Relaxed point defects in Zr5VSb2 (I4/mcm)

Each is one defect in a periodic cell, named by the atoms that it adds and removes. Nearby atoms may have rearranged, and its site needn't be the most stable one. Unless it was free, the lattice is the bulk crystal's, which may come from another functional.

One Zr vacancy (Sb12V6Zr29, net moment 0.5 μB), relaxed in r2SCAN:
47
Lattice="0 11.1671 0 5.5836 -5.5836 8.3712 22.3343 0 16.7424" pbc="T T T"
Sb 1.782 3.802 2.657
Zr 2.302 0.844 2.8
Zr 3.346 6.433 2.791
V 5.584 5.584 4.215
Zr 5.584 0 4.282
Zr 6.434 3.268 5.603
Zr 4.733 7.899 5.603
Sb 3.795 1.789 5.681
Sb 7.372 9.379 5.681
V 5.584 5.584 6.946
Zr 5.584 0 7.181
Sb 9.381 7.37 8.345
Zr 6.433 -3.346 8.371
Zr 8.929 -0.85 8.37
Zr 10.324 2.302 8.362
Zr 7.886 4.74 8.362
Sb 7.365 1.781 8.504
V 11.167 0 9.766
Zr 11.167 5.584 9.766
Zr 10.324 -2.302 11.171
Zr 13.405 -0.85 11.163
Zr 12.011 2.302 11.171
Sb 9.381 3.797 11.188
Zr 14.449 4.74 11.171
Sb 12.953 7.37 11.188
V 16.751 5.584 12.586
Sb 14.962 -1.789 13.852
Zr 13.483 0.851 13.93
Zr 15.9 3.268 13.93
Zr 17.601 7.899 13.93
Zr 14.435 6.434 13.974
Zr 16.751 0 15.25
V 16.751 5.584 15.318
Sb 18.537 -1.786 16.716
Zr 20.032 0.844 16.733
Zr 17.594 3.282 16.733
Zr 18.989 6.433 16.742
Zr 21.485 8.929 16.742
Sb 20.553 3.802 16.875
V 22.334 0 18.138
Sb 20.553 -3.802 19.4
Zr 23.184 -2.238 19.533
Zr 21.485 2.238 19.533
Zr 22.334 5.584 20.723
Sb 24.123 -3.795 22.223
Zr 24.65 -0.851 22.345
Zr 25.602 4.733 22.301

One V vacancy (Sb12V5Zr30, net moment 2.9 μB), relaxed in r2SCAN:
47
Lattice="0 11.1671 0 5.5836 -5.5836 8.3712 22.3343 0 16.7424" pbc="T T T"
Zr 2.396 0.86 2.768
Zr 3.267 6.421 2.806
V 5.584 5.584 4.233
Sb 3.769 1.815 5.581
Zr 6.412 3.283 5.638
Zr 4.756 7.884 5.638
Sb 7.398 9.353 5.581
Zr 5.584 0 6.979
V 5.584 5.584 7.068
Zr 6.444 -3.188 8.393
Zr 8.851 -0.837 8.356
Sb 7.4 1.808 8.376
Zr 10.33 2.316 8.356
Zr 7.979 4.723 8.393
Sb 9.359 7.4 8.376
V 11.167 0 9.766
Zr 11.167 5.584 9.766
Zr 14.355 4.723 11.139
Zr 10.33 -2.316 11.177
Zr 13.483 -0.837 11.177
Zr 12.004 2.316 11.177
Sb 9.359 3.768 11.157
Sb 12.976 7.4 11.157
Zr 11.167 5.584 12.554
Zr 15.923 3.283 13.894
Zr 14.45 6.412 13.894
Zr 17.579 7.884 13.894
Sb 14.936 -1.815 13.952
Zr 13.467 0.828 14.01
Sb 18.565 1.815 13.952
V 16.751 5.584 15.3
Zr 16.751 0 15.35
Sb 18.559 -1.816 16.747
Zr 17.588 3.267 16.727
Sb 20.518 3.775 16.747
Zr 19.067 6.421 16.727
Zr 19.939 0.86 16.765
Zr 21.474 8.772 16.765
Zr 22.334 5.584 18.138
Sb 20.518 -3.775 19.528
Zr 23.194 -2.396 19.511
Zr 21.474 2.396 19.511
Sb 24.15 3.775 19.528
V 22.334 0 20.836
Zr 22.334 5.584 20.925
Zr 24.635 -0.828 22.266
Zr 25.618 4.756 22.381

One Sb vacancy (Sb11V6Zr30, net moment 2.2 μB), relaxed in r2SCAN:
47
Lattice="0 11.1671 0 5.5836 -5.5836 8.3712 22.3343 0 16.7424" pbc="T T T"
Zr 2.304 0.822 2.789
Zr 3.287 6.39 2.839
Zr 5.576 -0.005 4.234
V 5.577 5.577 4.186
Zr 6.39 3.287 5.532
Sb 3.749 1.804 5.588
Zr 4.741 7.881 5.604
Sb 7.387 9.337 5.589
Zr 5.776 0.198 7.03
V 5.583 5.561 6.974
Zr 6.433 -3.301 8.371
Zr 8.864 -0.862 8.372
Zr 10.216 2.252 8.373
Zr 7.835 4.633 8.37
Sb 9.35 7.352 8.371
V 11.145 -0.001 9.769
Zr 11.15 5.566 9.78
Zr 10.325 -2.318 11.15
Zr 13.465 -0.842 11.138
Sb 9.329 3.746 11.138
Zr 14.433 4.738 11.149
Sb 12.967 7.382 11.146
Zr 11.99 2.301 11.162
V 16.744 5.577 12.557
Zr 14.456 6.388 13.908
Sb 14.913 -1.838 13.976
Zr 13.469 0.823 13.952
Sb 18.549 1.8 13.968
Zr 15.905 3.266 13.965
Zr 17.573 7.888 13.953
Zr 16.733 -0.017 15.334
V 16.733 5.584 15.344
Sb 18.519 -1.817 16.743
Zr 20.039 0.871 16.742
Zr 17.622 3.288 16.743
Sb 20.62 3.869 16.742
Zr 19.033 6.433 16.743
Zr 21.472 8.864 16.742
V 22.334 -0.017 18.141
Zr 22.532 5.776 18.083
Sb 20.504 -3.781 19.525
Zr 21.492 2.297 19.512
Sb 24.139 3.749 19.526
Zr 23.139 -2.295 19.577
Zr 22.329 5.576 20.88
Zr 24.631 -0.842 22.344
Zr 25.6 4.742 22.335
